Relaxed point defects in SrSc2O4 (Pnma)

Each is one defect in a periodic cell, named by the atoms that it adds and removes. Nearby atoms may have rearranged, and its site needn't be the most stable one. Unless it was free, the lattice is the bulk crystal's, which may come from another functional.

One interstitial Na atom (NaO48Sc24Sr12, charge +1), loosely relaxed in r2SCAN:
85
Lattice="0 -9.5578 0 -9.6967 0 0 0 0 -11.2949" pbc="T T T"
O -3.689 -8.814 -11.068
O -3.685 -5.575 -11.066
O -3.689 -2.334 -11.068
O -0.737 -8.777 -10.504
O -0.713 -5.574 -10.472
O -0.737 -2.372 -10.504
Sc -5.589 -8.762 -10.094
Sc -5.592 -5.575 -10.091
Sc -5.589 -2.387 -10.094
Sc -9.036 -0.794 -10.077
Sc -9.015 -7.174 -10.047
Sc -9.014 -3.974 -10.047
Sr -2.455 -7.174 -9.574
Sr -2.457 -3.976 -9.574
O -7.682 -8.764 -9.512
O -7.672 -5.574 -9.501
O -7.682 -2.384 -9.513
Sr -2.562 -0.798 -9.069
O -5.031 -7.181 -8.846
O -5.031 -3.967 -8.847
O -5.074 -0.794 -8.811
O -0.208 -7.18 -8.11
O -0.209 -3.97 -8.11
O -0.232 -0.796 -8.085
Sr -7.305 -7.167 -7.402
O -2.829 -5.575 -7.448
Sr -7.305 -3.981 -7.403
Sr -7.347 -0.796 -7.425
O -2.842 -8.758 -7.322
O -2.842 -2.391 -7.32
Sc -4.166 -7.157 -6.88
Sc -0.754 -5.575 -6.864
Sc -4.166 -3.992 -6.881
Sc -0.72 -8.742 -6.801
Sc -0.72 -2.408 -6.801
Sc -4.283 -0.795 -6.758
O -5.599 -8.761 -6.46
O -5.57 -5.574 -6.483
O -5.599 -2.387 -6.46
O -8.532 -8.758 -5.883
O -8.54 -5.575 -5.902
O -8.532 -2.392 -5.884
O -1.103 -7.152 -5.422
O -1.103 -3.996 -5.422
O -1.093 -0.795 -5.4
O -4.13 -7.161 -4.808
O -4.132 -3.989 -4.808
O -4.16 -0.796 -4.751
Sc -8.901 -7.14 -4.466
Sc -8.901 -4.008 -4.466
Sc -8.896 -0.796 -4.456
Sc -5.561 -8.734 -4.39
Sc -5.509 -5.576 -4.401
Sc -5.562 -2.414 -4.39
Sr -2.386 -8.753 -3.956
Sr -2.385 -2.396 -3.955
Sr -2.356 -5.574 -3.918
O -6.856 -7.153 -3.829
O -6.855 -3.997 -3.83
O -6.856 -0.794 -3.805
O -9.424 -8.738 -3.232
O -9.467 -5.574 -3.202
O -9.424 -2.411 -3.232
O -4.68 -8.727 -2.447
O -4.614 -5.575 -2.435
O -4.68 -2.424 -2.448
O -2.011 -0.795 -2.039
O -1.987 -7.168 -1.827
O -1.988 -3.981 -1.826
Sr -7.201 -8.746 -1.726
Sr -7.193 -5.574 -1.734
Sr -7.201 -2.402 -1.727
Sc -0.57 -8.681 -1.376
Sc -0.571 -2.468 -1.375
Sc -4.214 -0.797 -1.309
Sc -4.064 -7.162 -1.197
Sc -0.672 -5.575 -1.25
Sc -4.065 -3.988 -1.196
O -8.984 -0.796 -0.873
O -8.949 -7.158 -0.847
O -8.949 -3.99 -0.847
O -5.991 -0.796 -0.25
O -5.948 -7.168 -0.219
O -5.948 -3.981 -0.219
Na -2.047 -0.794 -0.011
